Relaxed structures from a DFT study of the reaction GeH4(g) → GeH3* + H* (dissociative adsorption; GeH3 goes to the Ga atom and H to the Si atom) at the two atoms of one dimer (bare Si and bare Ga) on clean Si(001)-2×1

They can include metastable forms and reference structures, such as a clean host or a free molecule. Learned potentials proposed many of the starting structures, and made any amorphous part.

A slab (GaGeH36Si111, net moment 1 μB), relaxed in r2SCAN+rVV10 with the first 64 atoms held:
149
Lattice="15.3748 0 0 0 15.3748 0 0 0 25" pbc="T T F"
H 1.922 0.789 6
H 5.766 0.789 6
H 9.609 0.789 6
H 13.453 0.789 6
H 1.922 3.055 6
H 5.766 3.055 6
H 9.609 3.055 6
H 13.453 3.055 6
H 1.922 4.633 6
H 5.766 4.633 6
H 9.609 4.633 6
H 13.453 4.633 6
H 1.922 6.899 6
H 5.766 6.899 6
H 9.609 6.899 6
H 13.453 6.899 6
H 1.922 8.476 6
H 5.766 8.476 6
H 9.609 8.476 6
H 13.453 8.476 6
H 1.922 10.742 6
H 5.766 10.742 6
H 9.609 10.742 6
H 13.453 10.742 6
H 1.922 12.32 6
H 5.766 12.32 6
H 9.609 12.32 6
H 13.453 12.32 6
H 1.922 14.586 6
H 5.766 14.586 6
H 9.609 14.586 6
H 13.453 14.586 6
Si 1.922 1.922 6.968
Si 5.766 1.922 6.968
Si 9.609 1.922 6.968
Si 13.453 1.922 6.968
Si 1.922 5.766 6.968
Si 5.766 5.766 6.968
Si 9.609 5.766 6.968
Si 13.453 5.766 6.968
Si 1.922 9.609 6.968
Si 5.766 9.609 6.968
Si 9.609 9.609 6.968
Si 13.453 9.609 6.968
Si 1.922 13.453 6.968
Si 5.766 13.453 6.968
Si 9.609 13.453 6.968
Si 13.453 13.453 6.968
Si 0 1.922 8.327
Si 3.844 1.922 8.327
Si 7.687 1.922 8.327
Si 11.531 1.922 8.327
Si 0 5.766 8.327
Si 3.844 5.766 8.327
Si 7.687 5.766 8.327
Si 11.531 5.766 8.327
Si 0 9.609 8.327
Si 3.844 9.609 8.327
Si 7.687 9.609 8.327
Si 11.531 9.609 8.327
Si 0 13.453 8.327
Si 3.844 13.453 8.327
Si 7.687 13.453 8.327
Si 11.531 13.453 8.327
Si 7.675 0.004 9.689
Si 11.597 0.002 9.682
Si 3.861 3.843 9.681
Si 7.635 3.845 9.688
Si 11.547 3.843 9.686
Si 15.317 3.84 9.674
Si 3.901 7.689 9.677
Si 7.669 7.685 9.691
Si 11.586 7.685 9.687
Si 15.356 7.689 9.684
Si 3.861 11.532 9.686
Si 7.632 11.53 9.692
Si 11.538 11.534 9.693
Si 15.312 11.534 9.677
Si 3.902 15.371 9.674
Si 15.362 15.372 9.679
Si 1.893 3.844 10.937
Si 1.95 7.69 10.939
Si 1.889 11.529 10.938
Si 1.953 15.37 10.938
Si 9.647 0.005 10.952
Si 9.587 3.875 10.962
Si 9.634 7.699 10.959
Si 9.578 11.516 10.976
Si 5.738 3.846 11.133
Si 13.433 3.836 11.125
Si 5.779 7.698 11.133
Si 13.479 7.696 11.136
Si 5.737 11.523 11.143
Si 13.427 11.535 11.129
Si 5.785 15.358 11.127
Si 13.489 15.362 11.132
Si 1.921 1.92 12.258
Si 9.632 1.951 12.281
Si 1.916 5.766 12.263
Si 9.605 5.78 12.307
Si 1.916 9.61 12.271
Si 9.592 9.598 12.313
Si 1.919 13.451 12.265
Si 9.612 13.461 12.289
Si 5.722 1.907 12.515
Si 13.477 1.907 12.53
Si 5.737 5.77 12.53
Si 13.465 5.757 12.515
Si 13.438 9.627 12.537
Si 5.757 13.448 12.549
Si 5.77 9.611 12.558
Si 13.453 13.449 12.55
Si 11.476 1.744 13.811
Si 3.722 1.807 13.804
Si 7.745 1.912 13.751
Si 0.115 2.022 13.798
Si 0.098 5.652 13.786
Si 7.75 5.837 13.776
Si 3.725 5.879 13.801
Si 11.473 5.865 13.79
Si 3.736 9.5 13.8
Si 11.438 9.534 13.816
Si 7.792 9.631 13.813
Si 0.088 9.724 13.79
Si 0.105 13.34 13.804
Si 7.775 13.321 13.821
Si 3.731 13.555 13.803
Si 11.433 13.555 13.82
Si 2.848 3.846 14.529
Si 10.722 3.812 14.461
Si 0.962 7.69 14.516
Si 2.847 11.524 14.537
Si 10.522 11.537 14.509
Si 0.994 15.366 14.537
Si 8.701 15.315 14.551
Si 8.425 3.856 14.841
Si 8.304 7.711 15.078
Si 3.177 7.691 15.249
Si 8.305 11.491 15.221
Si 0.623 3.843 15.252
Ga 10.75 7.694 15.269
Si 0.622 11.525 15.261
Si 10.926 15.35 15.291
Si 3.217 15.368 15.267
H 11.41 7.648 16.672
H 5.642 7.662 16.957
Ge 7.159 7.62 17.154
H 7.514 6.313 17.863
H 7.57 8.785 18.05
